Relaxed crystal structures

TaSi (Cmcm), relaxed in r2SCAN:
{"group": "Cmcm", "cell": {"a": 3.464, "b": 9.275, "c": 3.761}, "sites": [["Ta", "4c", 0, 0.1429, 0.25], ["Si", "4c", 0, 0.4212, 0.25]]}
